Relaxed structures: Fm-3m ThP(100) on P63/mmc Tc(0001)

6 cells of ThP(100) on 15 of Tc(0001), with [01-1] along [11-20]; the film is strained by −1.0% and −4.7% in the plane and +0.8% along its normal. The learned potential PET-MAD placed the film on the substrate, for up to three pairs of terminations. DFT then relaxed up to 6 Å on each side of the interface, with the rest of the substrate held and the rest of the film rigid, and the same atoms of each slab alone.

The interface (24 P, 90 Tc and 24 Th atoms), relaxed in r2SCAN+rVV10:
138
Lattice="-8.2 0 0 4.1 -11.8356 0 0 0 35.84" pbc="T T F"
Tc -4.095 -10.254 6.818
Tc -1.361 -10.254 6.818
Tc 1.372 -10.254 6.818
Tc -5.461 -7.887 6.818
Tc -2.728 -7.887 6.818
Tc 0.005 -7.887 6.818
Tc -4.095 -5.52 6.818
Tc -1.362 -5.52 6.818
Tc 1.372 -5.52 6.818
Tc -5.462 -3.153 6.818
Tc -2.728 -3.153 6.818
Tc 0.005 -3.153 6.818
Tc -6.828 -0.786 6.818
Tc -4.095 -0.786 6.818
Tc -1.361 -0.786 6.818
Tc -2.728 -11.041 8.915
Tc 0.006 -11.041 8.915
Tc 2.739 -11.041 8.915
Tc -4.094 -8.674 8.915
Tc -1.361 -8.674 8.915
Tc 1.372 -8.674 8.915
Tc -5.461 -6.306 8.915
Tc -2.728 -6.306 8.915
Tc 0.006 -6.306 8.915
Tc -6.828 -3.939 8.915
Tc -4.094 -3.939 8.915
Tc -1.361 -3.939 8.915
Tc -5.461 -1.572 8.915
Tc -2.728 -1.572 8.915
Tc 0.006 -1.572 8.915
Tc -4.099 -10.259 11.123
Tc -1.366 -10.259 11.123
Tc 1.368 -10.259 11.123
Tc -2.732 -7.892 11.123
Tc 0.001 -7.892 11.123
Tc 2.734 -7.892 11.123
Tc -4.099 -5.525 11.123
Tc -1.366 -5.525 11.123
Tc 1.368 -5.525 11.123
Tc -5.466 -3.158 11.123
Tc -2.732 -3.158 11.123
Tc 0.001 -3.158 11.123
Tc -6.832 -0.791 11.123
Tc -4.099 -0.791 11.123
Tc -1.366 -0.791 11.123
Tc -2.744 -11.028 13.205
Tc 1.36 -8.671 13.217
Tc -2.743 -6.307 13.222
Tc 1.355 -3.931 13.213
Tc -2.742 -1.571 13.2
Tc -0.015 -11.032 13.276
Tc 2.729 -11.031 13.271
Tc -4.114 -8.666 13.262
Tc -1.369 -8.67 13.255
Tc -5.478 -6.305 13.256
Tc -0.008 -6.304 13.259
Tc -4.108 -3.929 13.266
Tc -1.38 -3.929 13.257
Tc -5.472 -1.567 13.274
Tc -0.014 -1.563 13.276
Tc -4.077 -10.265 15.533
Tc -1.376 -10.266 15.53
Tc 1.376 -10.243 15.504
Tc -2.723 -7.876 15.516
Tc 0.026 -7.894 15.516
Tc 2.721 -7.896 15.516
Tc -4.092 -5.507 15.507
Tc -1.359 -5.507 15.505
Tc -5.488 -3.186 15.492
Tc -2.722 -3.155 15.539
Tc 0.034 -3.184 15.496
Tc -4.05 -0.79 15.521
Tc -1.4 -0.791 15.52
Tc -6.822 -0.727 15.479
Tc 1.378 -5.482 15.552
Tc -5.495 -1.575 17.442
Tc 0.037 -1.573 17.443
Tc -4.045 -8.632 17.547
Tc -1.411 -8.631 17.545
Tc 0.022 -11.056 17.577
Tc 2.72 -11.058 17.579
Tc 1.371 -8.69 17.623
Tc -5.505 -6.361 17.56
Tc 0.045 -6.36 17.559
Tc -2.73 -6.268 17.584
Tc -4.084 -3.915 17.573
Tc -1.374 -3.912 17.578
Tc -2.732 -11.097 17.826
Tc -6.829 -3.91 17.817
Tc -2.731 -1.55 17.798
P 1.363 -11.556 19.675
P -2.738 -7.575 19.727
P -2.734 -3.432 19.658
P 1.364 -7.408 19.786
Th -4.88 -1.572 20.117
Th -0.596 -1.568 20.12
Th -4.852 -9.479 20.169
Th -0.623 -9.477 20.172
Th -4.722 -5.489 20.174
Th -0.748 -5.488 20.176
P -2.736 -11.346 20.267
P -6.836 -3.62 20.26
Th 1.366 -11.432 22.986
Th -2.733 -7.498 22.999
Th 1.365 -7.478 22.983
Th -2.735 -3.551 22.99
P -4.78 -1.573 23.013
P -0.688 -1.575 23.013
Th -2.734 -11.428 23.089
P -4.79 -9.456 23.056
P -0.677 -9.456 23.059
P -4.778 -5.524 23.062
P -0.692 -5.525 23.067
Th -6.835 -3.559 23.085
P -2.733 -11.437 25.969
P 1.367 -11.437 25.969
Th -4.783 -9.464 25.957
Th -0.683 -9.464 25.957
P -2.733 -7.492 25.969
P 1.367 -7.492 25.969
Th -4.783 -5.519 25.957
Th -0.683 -5.519 25.957
P -6.833 -3.547 25.969
P -2.733 -3.547 25.969
Th -4.783 -1.573 25.957
Th -0.683 -1.573 25.957
Th -2.73 -11.44 28.775
Th 1.37 -11.44 28.775
Th -2.73 -7.494 28.775
Th 1.37 -7.494 28.775
Th -6.83 -3.549 28.775
Th -2.73 -3.549 28.775
P -4.779 -9.466 28.986
P -0.679 -9.466 28.986
P -4.779 -5.521 28.986
P -0.679 -5.521 28.986
P -4.779 -1.576 28.986
P -0.679 -1.576 28.986

The strained slab of Fm-3m ThP(100) alone (24 P and 24 Th atoms), relaxed in r2SCAN+rVV10:
48
Lattice="-8.2 0 0 4.1 -11.8356 0 0 0 22.4" pbc="T T F"
P -2.725 -11.424 6.681
P 1.375 -11.425 6.681
P -2.725 -7.479 6.681
P 1.375 -7.479 6.681
P -6.825 -3.534 6.681
P -2.725 -3.534 6.681
Th -4.775 -9.452 6.925
Th -0.675 -9.452 6.925
Th -4.775 -5.506 6.925
Th -0.675 -5.507 6.925
Th -4.775 -1.561 6.925
Th -0.675 -1.561 6.925
Th -2.727 -11.424 9.739
Th 1.373 -11.424 9.739
P -4.777 -9.451 9.739
P -0.677 -9.451 9.739
Th -2.727 -7.479 9.739
Th 1.373 -7.479 9.739
P -4.777 -5.506 9.739
P -0.677 -5.506 9.739
Th -6.827 -3.533 9.739
Th -2.727 -3.533 9.739
P -4.777 -1.56 9.739
P -0.677 -1.56 9.739
P -2.729 -11.423 12.67
P 1.371 -11.423 12.67
Th -4.779 -9.45 12.658
Th -0.679 -9.45 12.658
P -2.729 -7.478 12.67
P 1.371 -7.478 12.67
Th -4.779 -5.505 12.658
Th -0.679 -5.505 12.658
P -6.829 -3.533 12.67
P -2.729 -3.533 12.67
Th -4.779 -1.56 12.658
Th -0.679 -1.56 12.658
Th -2.725 -11.426 15.475
Th 1.375 -11.426 15.475
Th -2.725 -7.481 15.475
Th 1.375 -7.481 15.475
Th -6.825 -3.535 15.475
Th -2.725 -3.535 15.475
P -4.775 -9.453 15.686
P -0.675 -9.453 15.686
P -4.775 -5.507 15.686
P -0.675 -5.507 15.686
P -4.774 -1.562 15.686
P -0.675 -1.562 15.686
